Relaxed point defects in ScSb3Te6 (R-3m)

Each is one defect in a periodic cell, named by the atoms that it adds and removes. Nearby atoms may have rearranged, and its site needn't be the most stable one. Unless it was free, the lattice is the bulk crystal's, which may come from another functional.

One Sc vacancy (Sb18Sc5Te36, net moment 1.4 μB), relaxed in r2SCAN+rVV10:
59
Lattice="-4.2428 -2.4496 -10.3865 4.2428 2.4496 -20.773 16.9711 -4.8991 -20.773" pbc="T T T"
Sb 14.874 -3.686 -43.494
Sb 12.787 -4.855 -39.424
Te 10.472 -3.742 -38.006
Te 19.103 -3.667 -37.791
Te 14.802 -3.641 -37.766
Te 12.737 -2.446 -34.97
Te 16.988 -2.571 -34.752
Te 8.505 -2.538 -34.766
Sb 12.71 -4.914 -33.233
Sb 6.364 -1.207 -33.245
Sb 10.595 -1.193 -33.228
Sb 14.865 -1.232 -33.244
Te 19.032 -3.708 -31.259
Te 6.362 -3.669 -31.169
Te 10.607 -3.672 -31.172
Te 14.855 -3.668 -31.192
Te 8.482 -0.008 -31.171
Te 12.732 -0.005 -31.17
Sc 12.733 -2.461 -29.468
Sc 4.237 -2.439 -29.469
Sb 8.5 -2.468 -29.157
Sb 10.6 -6.223 -29.064
Te 12.738 -4.765 -27.622
Te 2.243 -1.282 -27.623
Te 6.238 -1.305 -27.619
Te 10.738 -1.326 -27.621
Te 8.486 -4.934 -27.422
Te 16.986 -4.889 -27.389
Te 8.493 0.007 -24.583
Te 0.007 0.004 -24.477
Te 6.298 -3.613 -24.38
Te 10.726 -3.604 -24.35
Te 14.728 -3.635 -24.345
Te 4.215 -0.124 -24.345
Sb 8.506 -2.475 -22.84
Sb 6.343 1.218 -22.848
Sb 2.1 1.214 -22.701
Sc 12.729 -2.452 -22.537
Sc 4.242 -2.448 -22.539
Te 8.477 -4.897 -20.784
Te 12.721 -4.816 -20.841
Te 2.192 -1.272 -20.843
Te 6.365 -1.223 -20.785
Sb 6.355 -3.651 -18.774
Sb 2.049 -3.657 -18.692
Sb 10.585 -3.745 -18.689
Sb 4.153 0.046 -18.678
Te 8.463 -2.284 -17.234
Te 0.004 -2.504 -16.997
Te 4.212 -2.431 -17.038
Te -2.047 -1.181 -14.001
Te 6.483 -1.155 -13.964
Te 2.025 -1.15 -13.979
Sb 4.242 0.028 -12.33
Sc 0.011 0.007 -12.168
Te -4.224 -2.438 -10.41
Te 0.007 -2.448 -10.42
Sb -2.114 -1.22 -8.366
Sb 2.187 -1.193 -8.267
